Relaxed structures: Fm-3m Pt(111) on P-4m2 InGaAs2(100) [zincblende (110)]

15 cells of Pt(111) on 4 of InGaAs2(100), with [10-1] along [010]; the film is strained by −1.1% and −1.6% in the plane and +2.0% along its normal. The learned potential PET-MAD placed the film on the substrate, for up to three pairs of terminations. DFT then relaxed up to 6 Å on each side of the interface, with the rest of the substrate held and the rest of the film rigid, and the same atoms of each slab alone.

The interface (As48Ga24In24Pt90), relaxed in r2SCAN+rVV10:
186
Lattice="-8.2574 0 0 -4.1287 -11.8581 0 0 0 50.4" pbc="T T F"
As -10.328 -7.756 6.884
As -6.199 -7.756 6.884
As -6.199 -1.827 6.884
As -2.07 -1.827 6.884
In -8.263 -6.349 7.522
In -4.135 -6.349 7.522
In -8.263 -0.42 7.522
In -4.135 -0.42 7.522
As -8.257 -10.253 9.131
As -4.128 -10.253 9.131
Ga -10.32 -8.88 9.084
Ga -6.192 -8.88 9.084
As -8.257 -4.324 9.131
As -4.128 -4.324 9.131
Ga -6.192 -2.951 9.084
Ga -2.063 -2.951 9.084
As -10.321 -7.551 11.2
As -6.192 -7.551 11.2
In -8.256 -5.935 11.223
In -4.128 -5.935 11.223
As -6.192 -1.622 11.2
As -2.064 -1.622 11.2
In -8.256 -0.006 11.223
In -4.128 -0.006 11.223
As -8.257 -10.256 13.272
As -4.129 -10.256 13.272
Ga -10.322 -8.893 13.272
Ga -6.193 -8.893 13.272
As -8.257 -4.327 13.272
As -4.129 -4.327 13.272
Ga -6.193 -2.965 13.272
Ga -2.064 -2.965 13.272
As -10.322 -7.531 15.336
As -6.193 -7.531 15.336
In -8.257 -5.929 15.336
In -4.129 -5.929 15.336
As -6.193 -1.602 15.336
As -2.064 -1.602 15.336
In -4.129 0 15.336
In 0 0 15.336
As -8.257 -10.256 17.401
As -4.129 -10.256 17.401
Ga -10.322 -8.893 17.401
Ga -6.193 -8.893 17.401
As -8.257 -4.327 17.401
As -4.129 -4.327 17.401
Ga -6.193 -2.965 17.401
Ga -2.064 -2.965 17.401
As -10.322 -7.531 19.465
As -6.193 -7.531 19.465
In -8.257 -5.929 19.465
In -4.129 -5.929 19.465
As -6.193 -1.602 19.465
As -2.064 -1.602 19.465
In -4.129 0 19.465
In 0 0 19.465
As -8.257 -10.256 21.529
As -4.129 -10.256 21.529
Ga -10.322 -8.893 21.529
Ga -6.193 -8.893 21.529
As -8.257 -4.327 21.529
As -4.129 -4.327 21.529
Ga -6.193 -2.965 21.529
Ga -2.064 -2.965 21.529
As -10.322 -7.531 23.594
As -6.193 -7.531 23.594
In -8.257 -5.929 23.594
In -4.129 -5.929 23.594
As -6.193 -1.602 23.594
As -2.064 -1.602 23.594
In -4.129 0 23.594
In 0 0 23.594
As -4.129 -10.22 25.644
Ga -10.276 -8.952 25.616
Ga -6.238 -8.951 25.617
As -8.257 -4.271 25.648
As -4.128 -4.332 25.643
Ga -6.155 -2.953 25.643
Ga -2.101 -2.953 25.642
As -8.257 -10.357 25.76
As -10.339 -7.519 27.623
As -6.168 -7.52 27.626
In -8.253 -5.966 27.598
In -8.256 -0.065 27.576
In -4.126 -5.886 27.747
As -6.201 -1.61 27.694
As -2.054 -1.611 27.693
In -4.128 0 28.005
As -4.13 -4.062 29.575
Ga -10.594 -8.081 29.95
Ga -6.281 -2.762 29.873
Ga -1.975 -2.768 29.871
Ga -5.915 -8.08 29.956
As -8.252 -10.123 30.123
As -4.131 -11.285 30.161
As -8.252 -5.354 30.187
Pt -4.123 -9.154 31.273
Pt -8.256 -2.055 31.426
Pt -9.665 -4.396 31.838
Pt -6.843 -4.392 31.838
Pt -9.701 -9.252 31.919
Pt -6.807 -9.252 31.918
Pt -8.255 -6.948 31.914
Pt -4.122 -4.476 31.929
Pt -8.256 -11.652 31.954
Pt -10.975 -11.629 32.02
Pt -5.531 -11.637 32.027
Pt -5.486 -6.777 31.962
Pt -2.765 -6.779 31.955
Pt -5.47 -2.063 32.045
Pt -2.78 -2.063 32.041
Pt -11.018 -8.458 34.215
Pt -5.482 -8.454 34.216
Pt -8.252 -3.679 34.232
Pt -9.638 -10.816 34.303
Pt -6.863 -10.811 34.304
Pt -4.12 -10.792 34.272
Pt -8.25 -8.433 34.251
Pt -9.623 -6.064 34.263
Pt -6.886 -6.065 34.266
Pt -4.122 -6.081 34.282
Pt -5.524 -3.719 34.277
Pt -2.727 -3.716 34.273
Pt -6.906 -1.337 34.309
Pt -4.121 -1.321 34.332
Pt -1.339 -1.334 34.308
Pt -11.008 -10.036 36.577
Pt -8.253 -10.035 36.587
Pt -5.497 -10.035 36.58
Pt -9.629 -7.677 36.571
Pt -6.875 -7.679 36.571
Pt -4.122 -7.677 36.558
Pt -8.255 -5.312 36.585
Pt -5.503 -5.309 36.584
Pt -2.745 -5.306 36.583
Pt -6.881 -2.941 36.588
Pt -4.125 -2.942 36.591
Pt -1.367 -2.939 36.586
Pt -8.253 -0.558 36.61
Pt -5.5 -0.556 36.609
Pt -2.75 -0.557 36.608
Pt -11.003 -11.607 38.879
Pt -8.251 -11.607 38.879
Pt -5.498 -11.607 38.879
Pt -9.627 -9.235 38.879
Pt -6.874 -9.235 38.879
Pt -4.122 -9.235 38.879
Pt -8.251 -6.863 38.879
Pt -5.498 -6.863 38.879
Pt -2.746 -6.863 38.879
Pt -9.627 -4.492 38.879
Pt -6.874 -4.492 38.879
Pt -4.122 -4.492 38.879
Pt -8.251 -2.12 38.879
Pt -5.498 -2.12 38.879
Pt -2.746 -2.12 38.879
Pt -9.625 -10.818 41.176
Pt -6.872 -10.818 41.176
Pt -4.12 -10.818 41.176
Pt -11.001 -8.447 41.176
Pt -8.248 -8.447 41.176
Pt -5.496 -8.447 41.176
Pt -9.624 -6.075 41.176
Pt -6.872 -6.075 41.176
Pt -4.12 -6.075 41.176
Pt -8.248 -3.703 41.176
Pt -5.496 -3.703 41.176
Pt -2.743 -3.703 41.176
Pt -6.872 -1.332 41.176
Pt -4.12 -1.332 41.176
Pt -1.367 -1.332 41.176
Pt -11 -10.026 43.512
Pt -8.247 -10.026 43.512
Pt -5.495 -10.026 43.512
Pt -9.623 -7.654 43.512
Pt -6.871 -7.654 43.512
Pt -4.119 -7.654 43.512
Pt -8.247 -5.282 43.512
Pt -5.495 -5.282 43.512
Pt -2.742 -5.282 43.512
Pt -6.871 -2.911 43.512
Pt -4.119 -2.911 43.512
Pt -1.366 -2.911 43.512
Pt -8.247 -0.539 43.512
Pt -5.495 -0.539 43.512
Pt -2.742 -0.539 43.512

The strained slab of Fm-3m Pt(111) alone (Pt90), relaxed in r2SCAN+rVV10:
90
Lattice="-8.2574 0 0 -4.1287 -11.8581 0 0 0 25.6" pbc="T T F"
Pt -11.005 -11.616 7.047
Pt -8.253 -11.616 7.046
Pt -5.501 -11.616 7.047
Pt -9.63 -9.245 7.046
Pt -6.877 -9.244 7.047
Pt -4.124 -9.244 7.047
Pt -8.253 -6.873 7.046
Pt -5.501 -6.873 7.047
Pt -2.748 -6.873 7.047
Pt -9.629 -4.501 7.046
Pt -6.877 -4.501 7.046
Pt -4.124 -4.501 7.046
Pt -8.253 -2.13 7.046
Pt -5.5 -2.13 7.046
Pt -2.748 -2.13 7.046
Pt -9.639 -10.845 9.369
Pt -6.886 -10.845 9.369
Pt -4.134 -10.845 9.369
Pt -11.015 -8.473 9.369
Pt -8.262 -8.473 9.369
Pt -5.51 -8.473 9.369
Pt -9.639 -6.101 9.369
Pt -6.886 -6.102 9.369
Pt -4.134 -6.101 9.369
Pt -8.262 -3.73 9.369
Pt -5.51 -3.73 9.369
Pt -2.758 -3.73 9.369
Pt -6.886 -1.358 9.369
Pt -4.134 -1.358 9.369
Pt -1.381 -1.358 9.369
Pt -11.003 -10.059 11.657
Pt -8.25 -10.059 11.657
Pt -5.498 -10.06 11.657
Pt -9.626 -7.688 11.657
Pt -6.874 -7.688 11.657
Pt -4.122 -7.688 11.657
Pt -8.25 -5.316 11.657
Pt -5.498 -5.316 11.657
Pt -2.745 -5.316 11.657
Pt -6.874 -2.945 11.657
Pt -4.122 -2.945 11.657
Pt -1.369 -2.945 11.657
Pt -8.25 -0.573 11.657
Pt -5.498 -0.573 11.657
Pt -2.745 -0.573 11.657
Pt -10.992 -11.623 13.946
Pt -8.239 -11.623 13.946
Pt -5.487 -11.623 13.946
Pt -9.616 -9.251 13.946
Pt -6.863 -9.251 13.946
Pt -4.111 -9.251 13.946
Pt -8.239 -6.88 13.946
Pt -5.487 -6.88 13.946
Pt -2.734 -6.88 13.946
Pt -9.616 -4.508 13.946
Pt -6.863 -4.508 13.946
Pt -4.111 -4.508 13.946
Pt -8.239 -2.137 13.946
Pt -5.487 -2.137 13.946
Pt -2.734 -2.137 13.946
Pt -9.613 -10.835 16.243
Pt -6.861 -10.835 16.243
Pt -4.108 -10.835 16.243
Pt -10.989 -8.463 16.243
Pt -8.237 -8.463 16.243
Pt -5.484 -8.463 16.243
Pt -9.613 -6.091 16.243
Pt -6.861 -6.091 16.243
Pt -4.108 -6.091 16.243
Pt -8.237 -3.72 16.243
Pt -5.485 -3.72 16.243
Pt -2.732 -3.72 16.243
Pt -6.861 -1.348 16.243
Pt -4.108 -1.348 16.243
Pt -1.356 -1.348 16.243
Pt -10.988 -10.042 18.579
Pt -8.236 -10.042 18.579
Pt -5.484 -10.042 18.579
Pt -9.612 -7.67 18.579
Pt -6.86 -7.67 18.579
Pt -4.107 -7.67 18.579
Pt -8.236 -5.299 18.579
Pt -5.484 -5.299 18.579
Pt -2.731 -5.299 18.579
Pt -6.86 -2.927 18.579
Pt -4.107 -2.927 18.579
Pt -1.355 -2.927 18.579
Pt -8.236 -0.556 18.579
Pt -5.484 -0.556 18.579
Pt -2.731 -0.556 18.579

The interface (As48Ga24In24Pt90), relaxed in r2SCAN+rVV10:
186
Lattice="-8.2574 0 0 -4.1287 -11.8581 0 0 0 50.4" pbc="T T F"
As -8.261 -10.386 6.759
As -4.132 -10.386 6.759
As -8.261 -4.457 6.759
As -4.132 -4.457 6.759
Ga -10.325 -9.287 7.527
Ga -6.197 -9.287 7.527
Ga -6.197 -3.358 7.527
Ga -2.068 -3.358 7.527
In -8.256 -11.829 8.993
In -4.128 -11.829 8.993
In -8.256 -5.9 8.993
In -4.128 -5.9 8.993
As -10.323 -7.513 9.188
As -6.194 -7.513 9.188
As -6.194 -1.583 9.188
As -2.065 -1.583 9.188
As -8.255 -10.293 11.164
As -4.127 -10.293 11.164
Ga -10.32 -8.914 11.23
Ga -6.191 -8.914 11.23
As -8.255 -4.364 11.164
As -4.127 -4.364 11.164
Ga -6.191 -2.985 11.23
Ga -2.063 -2.985 11.23
As -10.322 -7.531 13.265
As -6.193 -7.531 13.265
In -8.257 -5.929 13.265
In -4.129 -5.929 13.265
As -6.193 -1.602 13.265
As -2.064 -1.602 13.265
In -4.129 0 13.265
In 0 0 13.265
As -8.257 -10.256 15.33
As -4.129 -10.256 15.33
Ga -10.322 -8.893 15.33
Ga -6.193 -8.893 15.33
As -8.257 -4.327 15.33
As -4.129 -4.327 15.33
Ga -6.193 -2.965 15.33
Ga -2.064 -2.965 15.33
As -10.322 -7.531 17.394
As -6.193 -7.531 17.394
In -8.257 -5.929 17.394
In -4.129 -5.929 17.394
As -6.193 -1.602 17.394
As -2.064 -1.602 17.394
In -4.129 0 17.394
In 0 0 17.394
As -8.257 -10.256 19.458
As -4.129 -10.256 19.458
Ga -10.322 -8.893 19.458
Ga -6.193 -8.893 19.458
As -8.257 -4.327 19.458
As -4.129 -4.327 19.458
Ga -6.193 -2.965 19.458
Ga -2.064 -2.965 19.458
As -10.322 -7.531 21.523
As -6.193 -7.531 21.523
In -8.257 -5.929 21.523
In -4.129 -5.929 21.523
As -6.193 -1.602 21.523
As -2.064 -1.602 21.523
In -4.129 0 21.523
In 0 0 21.523
As -8.257 -10.256 23.587
As -4.129 -10.256 23.587
Ga -10.322 -8.893 23.587
Ga -6.193 -8.893 23.587
As -8.257 -4.327 23.587
As -4.129 -4.327 23.587
Ga -6.193 -2.965 23.587
Ga -2.064 -2.965 23.587
In -8.3 -6.003 25.601
In -4.085 -6.005 25.598
As -6.191 -1.589 25.618
As -2.063 -1.552 25.645
In -12.362 -11.835 25.665
In -8.278 -11.833 25.667
As -10.321 -7.626 25.717
As -6.193 -7.526 25.657
Ga -6.192 -8.975 27.649
As -8.246 -4.317 27.594
As -4.13 -4.317 27.589
Ga -2.059 -2.98 27.648
Ga -6.188 -2.937 27.684
As -8.253 -10.269 27.762
As -4.134 -10.272 27.76
Ga -10.324 -8.875 27.938
As -6.188 -1.384 29.538
In -8.011 -11.838 29.84
In -4.363 -11.834 29.842
In -4.19 -5.266 29.947
In -8.197 -5.267 29.955
As -6.196 -8.395 30.153
As -10.311 -7.508 30.172
As -2.059 -2.533 30.202
Pt -6.186 -6.393 31.38
Pt -6.188 -11.322 31.877
Pt -2.059 -4.306 31.86
Pt -6.183 -1.845 31.919
Pt -10.314 -9.038 32.019
Pt -7.562 -9.005 32.011
Pt -4.806 -9.006 31.993
Pt -3.465 -1.797 32.025
Pt -0.646 -1.793 32.02
Pt -8.881 -6.659 32.082
Pt -3.491 -6.662 32.068
Pt -11.649 -11.309 32.2
Pt -8.973 -11.308 32.199
Pt -7.543 -4.141 32.225
Pt -4.827 -4.142 32.218
Pt -6.181 -8.154 34.325
Pt -2.057 -5.786 34.35
Pt -7.533 -10.529 34.407
Pt -4.838 -10.534 34.404
Pt -8.922 -8.179 34.394
Pt -3.447 -8.185 34.387
Pt -7.545 -5.826 34.376
Pt -4.824 -5.83 34.366
Pt -8.967 -3.431 34.411
Pt -3.412 -3.429 34.409
Pt -7.575 -1.083 34.397
Pt -4.804 -1.08 34.396
Pt -2.057 -1.038 34.393
Pt -10.312 -10.522 34.46
Pt -6.185 -3.422 34.459
Pt -8.937 -9.761 36.717
Pt -6.188 -9.765 36.714
Pt -3.441 -9.761 36.717
Pt -10.318 -7.394 36.689
Pt -7.557 -7.397 36.687
Pt -4.818 -7.397 36.68
Pt -8.944 -5.037 36.698
Pt -6.186 -5.036 36.701
Pt -3.432 -5.034 36.699
Pt -7.571 -2.654 36.719
Pt -2.062 -2.658 36.711
Pt -4.808 -2.649 36.718
Pt -6.19 -0.286 36.707
Pt -3.434 -0.28 36.709
Pt -0.685 -0.282 36.71
Pt -11.694 -11.325 38.998
Pt -8.942 -11.325 38.998
Pt -6.189 -11.325 38.998
Pt -10.318 -8.954 38.998
Pt -7.566 -8.954 38.998
Pt -4.813 -8.954 38.998
Pt -8.942 -6.582 38.998
Pt -6.189 -6.582 38.998
Pt -3.437 -6.582 38.998
Pt -7.566 -4.21 38.998
Pt -4.813 -4.21 38.998
Pt -2.061 -4.21 38.998
Pt -6.189 -1.839 38.998
Pt -3.437 -1.839 38.998
Pt -0.684 -1.839 38.998
Pt -10.316 -10.537 41.295
Pt -7.563 -10.537 41.295
Pt -4.811 -10.537 41.295
Pt -8.939 -8.165 41.295
Pt -6.187 -8.165 41.295
Pt -3.434 -8.165 41.295
Pt -7.563 -5.794 41.295
Pt -4.811 -5.794 41.295
Pt -2.058 -5.794 41.295
Pt -8.939 -3.422 41.295
Pt -6.187 -3.422 41.295
Pt -3.434 -3.422 41.295
Pt -7.563 -1.05 41.295
Pt -4.811 -1.05 41.295
Pt -2.058 -1.05 41.295
Pt -8.938 -9.744 43.632
Pt -6.186 -9.744 43.632
Pt -3.433 -9.744 43.632
Pt -10.315 -7.373 43.632
Pt -7.562 -7.373 43.632
Pt -4.81 -7.373 43.632
Pt -8.938 -5.001 43.632
Pt -6.186 -5.001 43.632
Pt -3.433 -5.001 43.632
Pt -7.562 -2.629 43.632
Pt -4.81 -2.629 43.632
Pt -2.057 -2.629 43.632
Pt -6.186 -0.258 43.632
Pt -3.433 -0.258 43.632
Pt -0.681 -0.258 43.632
